Relaxed structures from a DFT study of these cases:
- an O vacancy with added 2 H near the interface of amorphous HfO2 on amorphous InGa3Zn2O8
- an O vacancy near the interface of amorphous HfO2 on amorphous InGa3Zn2O8

They can include metastable forms and reference structures, such as a clean host or a free molecule. Learned potentials proposed many of the starting structures, and made any amorphous part.

A periodic cell (Ga30H2Hf40In10O159Zn20), relaxed in r2SCAN:
261
Lattice="11 0 0 0 11 0 0 0 25.96" pbc="T T T"
Ga 0.862 4.823 0.23
O 0.633 1.321 0.364
Ga 1.82 9.342 0.556
O 4.275 10.989 0.633
O 4.524 5.719 0.704
O 0.585 7.999 0.773
O 10.272 5.809 0.946
O 3.468 8.457 0.895
Zn 4.776 1.882 1.006
In 9.72 2.451 1.09
O 7.689 9.973 1.298
Zn 7.286 0.863 1.718
O 1.841 5.509 1.686
O 7.171 5.874 1.703
Zn 7.083 7.981 1.789
In 9.779 9.834 1.83
O 1.022 10.355 1.913
Ga 1.393 1.299 2.125
O 6.24 2.62 2.116
Zn 5.739 4.569 2.146
Ga 4.496 9.782 2.088
O 3.149 2.03 2.154
O 0.578 3.058 2.338
Ga 0.509 6.78 2.272
O 9.054 7.796 2.29
O 9.321 0.877 2.451
O 8.877 3.735 2.539
Ga 8.886 5.617 2.531
In 3.462 6.776 2.483
Zn 2.65 3.835 2.712
O 5.229 8.087 2.839
O 5.75 0.065 2.956
O 1.701 7.881 3.137
O 4.239 4.919 3.374
O 3.323 10.175 3.458
Zn 7.575 2.834 3.646
O 10.58 5.812 3.555
Zn 4.038 1.009 3.705
Ga 1.483 9.68 3.735
Ga 0.157 4.079 3.864
O 1.157 0.782 4.03
O 10.302 9.664 3.971
O 8.15 6.092 4.26
In 10.067 0.815 4.507
O 1.888 4.264 4.549
In 9.057 7.977 4.483
Ga 6.732 10.68 4.451
Ga 5.439 7.928 4.705
O 7.096 8.915 4.662
O 7.986 1.037 4.895
O 3.422 6.907 4.87
O 10.213 2.994 5.009
O 6.571 3.602 5.052
O 3.669 2.033 5.219
Ga 3.443 5.066 5.17
Ga 7.179 5.231 5.517
O 1.593 9.339 5.593
O 5.851 6.467 5.701
O 5.846 0.272 5.954
In 1.879 1.343 5.988
Zn 5.048 2.942 6.136
Ga 2.725 8.039 6.125
O 4.541 8.726 6.328
O 9.696 7.961 6.463
O 10.802 0.382 6.55
Ga 7.418 1.169 6.739
Zn 10.982 9.373 6.679
Ga 10.401 3.458 6.78
O 4.045 4.546 6.854
Ga 4.696 10.426 7.084
O 1.036 2.759 7.29
O 10.471 5.212 7.268
O 7.864 5.255 7.253
O 3.001 0.104 7.371
Zn 5.626 7.267 7.404
O 9.047 2.372 7.548
O 6.26 2.368 7.56
Ga 9.071 6.662 7.607
O 1.991 7.456 7.717
O 8.271 10.82 7.77
Ga 9.889 0.699 8.192
Zn 0.906 5.892 8.229
O 7.357 7.698 8.251
In 7.636 3.666 8.628
O 5.708 10.467 8.617
O 0.339 9.871 8.684
Ga 4.19 4.702 8.768
Ga 7.389 9.488 8.82
Ga 2.146 10.404 8.848
O 4.506 6.686 8.883
Zn 1.759 2.701 8.993
Zn 5.412 1.563 9.171
O 3.741 2.92 9.209
O 10.141 6.941 9.229
Ga 2.803 7.433 9.449
O 3.385 9.227 9.55
O 2.321 5.514 9.623
O 5.972 4.647 9.661
O 1.923 0.832 9.97
Ga 10.661 8.694 9.99
O 9.882 1.116 10.051
O 7.129 2.098 10.058
O 8.887 9.418 10.133
In 6.266 6.688 10.194
O 8.816 4.225 10.405
O 6.328 8.877 10.476
O 1.282 7.834 10.646
Ga 4.778 9.948 10.633
O 1.085 3.243 10.729
Ga 9.464 5.941 10.68
O 4.826 0.762 10.835
Ga 8.258 1.012 10.995
Zn 0.445 0.398 11.07
In 3.274 2.033 11.223
O 8.078 6.935 11.257
Ga 1.776 4.897 11.379
Zn 7.14 3.532 11.471
Ga 7.842 8.891 11.627
In 10.242 3.122 11.802
O 10.818 5.342 11.8
O 3.393 4.033 11.857
O 4.975 6.681 11.88
O 0.04 9.604 11.89
O 7.602 10.79 12.197
O 4.336 9.387 12.332
O 8.355 2.219 12.488
Ga 1.08 8.071 12.524
Ga 4.685 5.054 12.55
O 10.924 1.29 12.75
O 1.982 6.315 12.881
O 2.717 1.002 12.96
O 6.216 4.144 12.977
Zn 5.511 8.101 13.139
O 7.373 8.457 13.337
O 1.009 3.72 13.405
Zn 10.354 10.513 13.415
O 10.528 7.457 13.564
Zn 3.361 10.279 13.607
Hf 0.162 5.532 13.915
H 9.617 4.244 13.992
Hf 7.317 0.74 14.06
Hf 1.395 1.928 14.11
O 2.06 8.611 14.11
Zn 8.907 8.147 14.346
O 4.307 5.232 14.443
O 5.648 2.002 14.684
Hf 3.145 6.894 14.726
O 8.891 10.553 14.688
Hf 5.811 4.002 15.025
O 4.872 7.938 14.98
O 0.552 10.893 15.087
O 8.359 2.013 15.336
O 6.107 10.587 15.277
O 1.568 5.674 15.389
O 2.846 2.36 15.533
O 3.302 10.535 15.533
O 0.044 2.333 15.649
O 7.453 4.893 15.642
O 10.012 5.811 15.791
H 9.236 6.412 15.801
Hf 9.226 3.775 16.027
Hf 9.875 0.75 16.089
Hf 4.567 0.971 16.113
O 8.075 7.849 16.073
Hf 1.569 9.457 16.152
Hf 6.181 8.794 16.403
O 2.687 7.615 16.63
O 0.006 8.06 16.71
O 5.43 3.889 17.029
Hf 1.824 2.986 17.192
O 0.037 4.106 17.171
Hf 0.807 6.236 17.211
O 5.54 7.105 17.513
O 10.16 10.334 17.494
O 5.928 1.145 17.595
O 9.515 1.837 17.831
O 8.483 4.194 17.802
Hf 6.861 5.529 17.814
Hf 9.154 8.45 17.778
O 3.494 1.863 17.904
O 4.974 9.616 17.901
O 7.513 9.648 17.856
O 2.181 10.052 17.89
O 2.274 4.804 18.044
Hf 3.719 8.025 18.45
O 1.02 1.7 18.506
O 8.27 6.785 18.641
Hf 5.281 2.786 18.813
Hf 10.125 3.623 19.004
O 10.795 5.726 18.966
O 1.683 7.448 18.983
Hf 10.127 0.412 19.222
Hf 6.441 10.903 19.214
Hf 2.701 0.452 19.328
O 6.13 4.687 19.445
O 10.173 8.383 19.547
O 3.882 6.419 19.695
O 6.941 2.031 19.773
O 4.647 0.884 19.965
Hf 1.831 5.575 19.99
O 3.277 9.374 20.081
O 8.418 10.758 20.067
O 0.799 10.745 20.166
O 0.806 3.833 20.326
O 8.896 4.495 20.315
O 4.205 3.415 20.446
O 9.905 2.042 20.46
Hf 9.489 6.481 20.483
Hf 0.991 8.738 20.547
O 6.172 9.74 20.926
O 2.376 1.573 21.11
Hf 4.77 5.292 21.235
Hf 7.589 3.231 21.281
O 0.451 6.75 21.284
O 8.062 7.673 21.284
Hf 0.575 2.231 21.583
O 2.695 5.571 21.789
Hf 8.147 9.612 21.8
Hf 4.394 9.025 21.88
O 10.318 9.438 21.924
Hf 4.207 1.996 22.033
O 6.668 4.886 21.997
O 5.321 7.166 22.011
O 2.302 8.417 22.157
O 6.228 2.113 22.474
O 9.174 5.745 22.472
O 4.228 10.945 22.505
O 8.699 2.825 22.915
O 4.27 3.959 22.921
Hf 7.265 6.675 22.963
O 0.479 3.467 23.12
Hf 1.641 6.742 23.127
O 0.452 0.911 23.234
O 7.25 8.694 23.473
O 8.713 10.744 23.463
Hf 10.698 10.118 23.761
Hf 9.648 4.385 23.889
O 3.165 1.696 23.993
O 0.322 8.166 23.957
O 4.301 8.905 24.005
Hf 7.098 2.182 24.402
O 5.817 5.955 24.45
O 3.126 6.358 24.409
O 0.32 5.765 24.522
O 6.069 0.288 24.643
Hf 3.917 10.838 24.555
Hf 1.274 2.183 24.681
O 8.493 6.508 24.729
Hf 4.157 4.479 24.829
O 1.909 10.255 24.927
O 8.033 3.899 25.068
Hf 7.515 9.972 25.148
O 5.425 2.973 25.38
Hf 10.19 7.336 25.416
Hf 4.661 7.447 25.38
O 10.671 3.48 25.511
O 2.334 3.814 25.474
O 9.619 9.395 25.495
O 8.21 1.24 25.835
Zn 7.195 5.451 25.823
O 6.324 8.379 25.932

A periodic cell (Ga30H2Hf40In10O159Zn20, charge +1, net moment 1 μB), relaxed in r2SCAN:
261
Lattice="11 0 0 0 11 0 0 0 25.96" pbc="T T T"
Ga 0.886 4.844 0.237
O 0.651 1.342 0.38
Ga 1.842 9.354 0.564
O 4.306 0.004 0.656
O 4.553 5.74 0.732
O 0.609 8.012 0.8
O 3.489 8.47 0.919
Zn 4.792 1.901 1.012
O 10.292 5.824 0.97
In 9.745 2.46 1.101
O 7.706 9.989 1.323
Zn 7.299 0.876 1.73
O 1.863 5.524 1.704
O 7.205 5.884 1.716
Zn 7.112 7.989 1.796
In 9.798 9.852 1.839
O 1.04 10.37 1.921
Ga 1.415 1.316 2.134
O 6.249 2.631 2.142
Zn 5.755 4.586 2.127
Ga 4.525 9.792 2.101
O 3.172 2.044 2.176
Ga 0.53 6.789 2.292
O 9.079 7.812 2.309
O 0.606 3.07 2.367
O 9.345 0.888 2.471
Ga 8.912 5.612 2.545
In 3.486 6.791 2.483
O 8.896 3.733 2.555
Zn 2.668 3.855 2.72
O 5.262 8.097 2.853
O 5.777 0.073 2.989
O 1.715 7.884 3.179
O 4.27 4.927 3.386
O 3.345 10.182 3.465
O 10.6 5.815 3.576
Zn 4.061 1.019 3.708
Zn 7.585 2.847 3.653
Ga 1.5 9.696 3.728
Ga 0.193 4.088 3.893
O 1.175 0.787 4.04
O 10.328 9.673 3.989
O 8.174 6.088 4.284
In 10.09 0.824 4.515
In 9.09 7.975 4.481
Ga 6.753 10.676 4.48
O 1.924 4.301 4.568
Ga 5.484 7.912 4.708
O 7.131 8.913 4.689
O 8.014 1.029 4.918
O 3.484 6.936 4.866
O 10.245 2.991 5.025
O 6.608 3.583 5.093
Ga 3.492 5.087 5.17
O 3.69 1.977 5.266
Ga 7.217 5.215 5.545
O 1.651 9.416 5.604
O 5.88 6.449 5.71
O 5.882 0.265 5.994
In 1.909 1.242 6.009
Zn 5.073 2.911 6.15
Ga 2.782 8.095 6.088
O 4.593 8.74 6.343
O 9.771 7.933 6.445
O 10.826 0.368 6.567
Zn 0.028 9.366 6.686
Ga 7.46 1.161 6.758
Ga 10.457 3.418 6.798
O 4.083 4.536 6.848
Ga 4.737 10.427 7.136
O 1.09 2.703 7.282
O 7.91 5.233 7.285
O 10.512 5.178 7.271
Zn 5.663 7.271 7.4
O 3.043 0.1 7.466
O 9.101 2.349 7.581
O 6.302 2.357 7.584
Ga 9.11 6.656 7.59
O 2.061 7.495 7.677
O 8.322 10.802 7.75
Zn 0.974 5.934 8.107
Ga 9.931 0.662 8.231
O 7.407 7.693 8.205
In 7.688 3.626 8.662
O 0.38 9.858 8.686
O 5.776 10.451 8.651
Ga 4.214 4.67 8.751
Ga 7.437 9.471 8.796
O 4.563 6.674 8.883
Ga 2.183 10.391 8.945
Zn 1.812 2.582 8.975
Zn 5.443 1.563 9.195
O 3.769 2.888 9.217
O 10.231 6.956 9.177
Ga 2.87 7.452 9.408
O 2.381 5.518 9.506
O 3.477 9.23 9.58
O 6 4.603 9.65
Ga 10.698 8.688 10.007
O 1.873 0.763 10.103
O 9.918 1.075 10.092
O 7.188 2.021 10.075
O 8.898 9.426 10.074
In 6.307 6.642 10.17
O 8.893 4.174 10.421
O 6.381 8.814 10.484
O 1.12 3.251 10.64
Ga 9.582 5.883 10.579
O 1.403 7.874 10.61
Ga 4.872 9.939 10.675
O 4.819 0.759 10.831
Ga 8.3 0.912 11.046
O 8.183 6.908 11.091
Ga 1.801 4.913 11.208
Zn 0.395 0.215 11.251
In 3.262 2.018 11.264
Zn 7.091 3.401 11.507
Ga 7.925 8.805 11.585
In 10.32 3 11.703
O 10.969 5.418 11.695
O 3.358 4.063 11.812
O 10.871 9.439 11.862
O 5.197 6.665 11.962
O 7.628 10.665 12.236
O 4.566 9.435 12.423
O 8.359 2.169 12.502
Ga 1.196 8.117 12.491
Ga 4.639 5.073 12.555
O 10.938 1.276 12.749
H 8.049 5.77 12.662
O 2.181 6.389 12.847
O 2.781 1.003 13.019
O 6.068 3.99 12.96
H 8.033 5.175 13.129
Zn 5.743 8.138 13.19
O 0.804 3.657 13.414
O 7.766 8.194 13.378
O 10.71 7.522 13.569
Zn 3.478 10.295 13.647
Zn 9.667 9.132 13.679
Hf 0.388 5.587 13.8
Hf 7.371 0.729 14.086
Hf 1.316 1.801 14.112
O 2.163 8.689 14.081
O 4.256 5.242 14.433
Zn 8.218 6.655 14.623
O 5.671 1.972 14.727
Hf 3.223 6.983 14.732
O 8.919 10.559 14.717
O 9.703 5.287 14.817
Hf 5.694 3.978 15.045
O 5.008 7.914 14.977
O 0.659 10.989 15.181
O 8.404 2.034 15.304
O 6.137 10.571 15.286
O 1.605 5.785 15.398
O 2.846 2.368 15.526
O 7.284 5.032 15.579
O 3.361 10.497 15.594
O 0.057 2.388 15.703
Hf 9.927 0.721 16.049
Hf 9.272 3.757 16.017
Hf 4.56 0.998 16.147
O 7.913 7.739 16.21
Hf 1.591 9.508 16.178
Hf 6.183 8.859 16.487
O 2.738 7.677 16.654
O 10.96 7.951 16.671
O 5.394 3.889 17.031
O 0.03 4.293 17.091
Hf 1.807 3.02 17.155
Hf 0.963 6.296 17.29
O 10.209 10.324 17.481
O 5.926 1.177 17.618
O 5.475 7.162 17.591
O 8.496 4.29 17.724
O 9.518 1.875 17.803
Hf 6.858 5.63 17.806
Hf 9.166 8.425 17.755
O 3.478 1.891 17.912
O 7.56 9.696 17.869
O 2.171 10.083 17.924
O 4.998 9.679 18.003
O 2.306 4.803 18.089
O 0.998 1.792 18.512
Hf 3.734 8.077 18.509
O 8.265 6.815 18.714
Hf 5.276 2.832 18.827
Hf 10.145 3.683 18.983
O 10.833 5.763 18.99
O 1.705 7.472 19
Hf 10.103 0.458 19.194
Hf 6.446 10.942 19.238
Hf 2.698 0.506 19.351
O 6.105 4.754 19.413
O 10.186 8.403 19.539
O 6.942 2.079 19.783
O 3.873 6.476 19.764
O 4.647 0.933 19.994
Hf 1.841 5.591 20.055
O 3.26 9.435 20.123
O 8.424 10.802 20.096
O 0.774 10.808 20.167
O 8.895 4.523 20.275
O 9.888 2.092 20.444
O 0.792 3.867 20.356
O 4.205 3.457 20.464
Hf 9.504 6.506 20.493
Hf 0.981 8.794 20.572
O 6.183 9.771 20.952
O 2.376 1.611 21.13
Hf 4.798 5.32 21.245
Hf 7.635 3.24 21.292
O 0.472 6.788 21.306
O 8.095 7.706 21.32
Hf 0.559 2.24 21.585
O 2.707 5.581 21.841
Hf 8.155 9.643 21.818
Hf 4.401 9.053 21.904
O 10.345 9.462 21.94
Hf 4.226 2.023 22.039
O 6.699 4.907 21.984
O 5.343 7.192 22.042
O 2.31 8.451 22.181
O 6.252 2.138 22.487
O 9.19 5.737 22.47
O 4.244 10.972 22.526
O 8.732 2.826 22.933
O 4.306 3.981 22.937
Hf 7.284 6.695 22.972
O 0.492 3.475 23.133
O 0.471 0.926 23.248
Hf 1.661 6.777 23.152
O 7.263 8.718 23.496
O 8.734 10.761 23.488
Hf 10.714 10.14 23.781
Hf 9.674 4.4 23.897
O 3.187 1.724 24.015
O 0.335 8.192 23.988
O 4.317 8.931 24.028
Hf 7.119 2.202 24.414
O 3.141 6.381 24.444
O 0.337 5.787 24.541
O 5.836 5.971 24.468
Hf 3.94 10.867 24.573
O 6.092 0.311 24.665
Hf 1.293 2.203 24.688
O 8.517 6.534 24.734
Hf 4.177 4.496 24.835
O 1.935 10.28 24.948
O 8.051 3.921 25.071
Hf 7.533 9.987 25.165
O 5.446 2.996 25.405
Hf 10.207 7.354 25.44
Hf 4.684 7.466 25.389
O 10.693 3.502 25.53
O 2.355 3.833 25.491
O 9.638 9.417 25.529
Zn 7.224 5.474 25.83
O 8.228 1.267 25.864
O 6.346 8.396 25.954

A periodic cell (Ga30H2Hf40In10O159Zn20, charge +2), relaxed in r2SCAN:
261
Lattice="11 0 0 0 11 0 0 0 25.96" pbc="T T T"
O 6.305 8.425 0.009
Ga 0.882 4.846 0.224
O 0.654 1.352 0.399
Ga 1.826 9.376 0.571
O 4.303 0.007 0.67
O 4.543 5.747 0.75
O 0.515 8.102 0.866
O 3.461 8.473 0.927
Zn 4.799 1.901 1.015
O 10.295 5.839 0.964
In 9.762 2.459 1.109
O 7.724 9.99 1.312
Zn 7.311 0.873 1.719
O 1.854 5.542 1.692
O 7.201 5.876 1.714
Zn 7.103 7.992 1.782
In 9.815 9.829 1.826
O 1.07 10.398 1.95
Ga 1.429 1.323 2.146
Zn 5.74 4.588 2.103
Ga 4.52 9.793 2.106
O 3.183 2.052 2.193
O 6.252 2.636 2.153
Ga 0.529 6.8 2.294
O 9.041 7.801 2.335
O 0.619 3.076 2.38
O 9.359 0.878 2.472
Ga 8.908 5.628 2.546
In 3.485 6.79 2.48
O 8.917 3.742 2.567
Zn 2.657 3.865 2.72
O 5.257 8.099 2.857
O 5.788 0.075 2.986
O 1.725 7.882 3.188
O 4.264 4.923 3.393
O 3.366 10.181 3.496
Zn 7.581 2.873 3.642
O 10.599 5.828 3.576
Zn 4.074 1.026 3.714
Ga 1.518 9.696 3.734
Ga 0.181 4.098 3.892
O 10.325 9.665 3.99
O 1.179 0.792 4.065
O 8.181 6.077 4.302
In 10.091 0.818 4.505
In 9.076 7.976 4.486
Ga 6.754 10.673 4.478
O 1.913 4.311 4.58
Ga 5.474 7.906 4.709
O 7.118 8.911 4.711
O 8.021 1.014 4.923
O 3.493 6.937 4.873
O 10.25 2.988 5.028
O 6.627 3.568 5.119
Ga 3.486 5.087 5.17
O 3.688 1.984 5.275
Ga 7.215 5.212 5.554
O 1.647 9.409 5.61
O 5.882 6.448 5.716
O 5.873 0.273 5.984
In 1.906 1.253 6.013
Ga 2.778 8.09 6.089
Zn 5.07 2.916 6.155
O 4.586 8.739 6.349
O 9.763 7.931 6.449
O 10.818 0.363 6.57
Ga 7.452 1.164 6.749
Zn 0.023 9.362 6.681
Ga 10.451 3.418 6.796
O 4.081 4.543 6.85
Ga 4.733 10.431 7.125
O 1.07 2.685 7.3
O 7.916 5.231 7.293
O 10.515 5.17 7.286
Zn 5.657 7.274 7.399
O 3.039 0.099 7.459
O 6.298 2.352 7.588
O 9.089 2.351 7.572
Ga 9.109 6.654 7.593
O 2.059 7.479 7.672
O 8.311 10.804 7.744
Zn 0.971 5.926 8.128
Ga 9.918 0.665 8.217
O 7.402 7.692 8.204
O 5.771 10.446 8.638
In 7.681 3.622 8.662
O 0.388 9.844 8.677
Ga 4.212 4.677 8.754
Ga 7.431 9.472 8.792
O 4.559 6.681 8.883
Ga 2.181 10.395 8.94
Zn 1.816 2.605 8.983
Zn 5.443 1.567 9.197
O 3.771 2.894 9.204
O 10.224 6.953 9.178
Ga 2.865 7.45 9.402
O 2.383 5.518 9.518
O 6 4.619 9.629
O 3.467 9.229 9.576
Ga 10.695 8.689 10
O 1.866 0.77 10.088
O 9.927 1.069 10.064
O 7.185 2.029 10.083
O 8.896 9.426 10.061
In 6.305 6.652 10.166
O 8.887 4.182 10.392
O 6.383 8.823 10.475
Ga 9.573 5.885 10.584
O 1.394 7.858 10.596
O 1.149 3.266 10.656
Ga 4.867 9.938 10.667
O 4.799 0.756 10.808
Ga 8.324 0.937 11.043
O 8.178 6.917 11.082
Zn 0.394 0.209 11.241
In 3.253 2.02 11.264
Ga 1.828 4.933 11.25
Zn 7.129 3.414 11.52
Ga 7.926 8.824 11.579
In 10.349 3.026 11.717
O 10.936 5.38 11.704
O 3.4 4.059 11.789
O 10.87 9.429 11.841
O 5.204 6.659 11.958
O 7.633 10.691 12.221
O 4.578 9.436 12.414
O 8.422 2.202 12.477
Ga 1.188 8.101 12.476
Ga 4.671 5.06 12.557
O 10.963 1.28 12.729
H 8.041 5.808 12.665
O 2.163 6.349 12.802
O 2.792 0.994 13.011
O 6.099 3.984 12.971
H 8.018 5.205 13.124
Zn 5.745 8.135 13.188
O 0.837 3.654 13.412
O 7.768 8.2 13.363
O 10.707 7.506 13.552
Zn 3.478 10.281 13.64
Zn 9.658 9.099 13.709
Hf 0.377 5.569 13.813
O 2.171 8.66 14.047
Hf 7.361 0.71 14.096
Hf 1.328 1.786 14.113
O 4.258 5.231 14.423
Zn 8.203 6.631 14.628
O 5.666 1.961 14.733
Hf 3.227 6.975 14.728
O 8.92 10.548 14.707
O 9.69 5.255 14.809
O 5.012 7.898 14.97
Hf 5.689 3.965 15.06
O 0.662 10.973 15.167
O 8.398 2.018 15.298
O 6.14 10.555 15.273
O 1.604 5.786 15.39
O 2.851 2.353 15.525
O 7.281 5.017 15.594
O 3.356 10.477 15.583
O 0.058 2.38 15.691
Hf 9.932 0.71 16.038
Hf 9.263 3.736 16.032
Hf 4.55 0.98 16.151
O 7.923 7.735 16.197
Hf 1.587 9.496 16.183
Hf 6.186 8.845 16.487
O 2.745 7.671 16.645
O 10.963 7.939 16.666
O 5.387 3.893 17.042
O 0.029 4.285 17.09
Hf 1.806 3.011 17.155
Hf 0.965 6.285 17.295
O 10.215 10.315 17.47
O 5.927 1.175 17.61
O 5.484 7.157 17.592
O 8.496 4.281 17.742
O 9.522 1.873 17.786
Hf 6.859 5.617 17.82
Hf 9.169 8.415 17.754
O 3.477 1.878 17.908
O 7.561 9.684 17.861
O 2.162 10.078 17.922
O 4.991 9.68 17.982
O 2.306 4.793 18.087
O 0.999 1.786 18.511
Hf 3.738 8.069 18.509
O 8.268 6.809 18.718
Hf 5.273 2.822 18.83
Hf 10.153 3.683 18.992
O 10.837 5.757 18.997
O 1.71 7.465 18.997
Hf 10.106 0.457 19.182
Hf 6.45 10.939 19.227
Hf 2.704 0.496 19.352
O 6.121 4.735 19.431
O 10.188 8.394 19.538
O 6.943 2.073 19.78
O 3.879 6.463 19.756
O 4.652 0.93 19.989
Hf 1.846 5.583 20.058
O 3.267 9.434 20.116
O 8.427 10.796 20.084
O 0.771 10.807 20.17
O 8.915 4.525 20.303
O 9.898 2.085 20.429
O 0.803 3.856 20.362
O 4.204 3.453 20.467
Hf 9.504 6.509 20.507
Hf 0.978 8.791 20.569
O 6.177 9.765 20.929
O 2.386 1.592 21.131
Hf 4.8 5.319 21.25
Hf 7.621 3.247 21.285
O 0.472 6.783 21.311
O 8.093 7.705 21.331
Hf 0.568 2.216 21.575
O 2.713 5.586 21.844
Hf 8.142 9.647 21.809
Hf 4.405 9.055 21.905
O 10.34 9.445 21.942
Hf 4.23 2.022 22.043
O 6.699 4.915 21.996
O 5.332 7.192 22.044
O 2.312 8.453 22.171
O 6.253 2.145 22.494
O 9.185 5.76 22.517
O 4.265 10.974 22.535
O 8.745 2.804 22.904
O 4.305 3.979 22.942
Hf 7.269 6.711 22.987
O 0.517 3.455 23.126
Hf 1.665 6.785 23.15
O 0.469 0.922 23.25
O 7.194 8.751 23.47
O 8.723 10.759 23.478
Hf 10.706 10.14 23.773
Hf 9.709 4.356 23.851
O 3.198 1.724 24.02
O 0.372 8.208 24.014
O 4.291 8.93 24.033
Hf 7.122 2.223 24.417
O 0.326 5.789 24.53
O 5.818 5.98 24.48
O 3.126 6.373 24.459
Hf 3.951 10.869 24.58
O 6.1 0.33 24.691
Hf 1.304 2.186 24.694
Hf 4.173 4.497 24.835
O 8.456 6.689 24.775
O 8.052 3.975 25.005
O 1.937 10.312 24.965
Hf 7.527 9.975 25.15
O 5.455 3.012 25.423
Hf 10.206 7.356 25.43
Hf 4.662 7.47 25.393
O 10.692 3.501 25.526
O 2.353 3.828 25.497
O 9.631 9.435 25.511
Zn 7.241 5.503 25.82
O 8.237 1.321 25.879
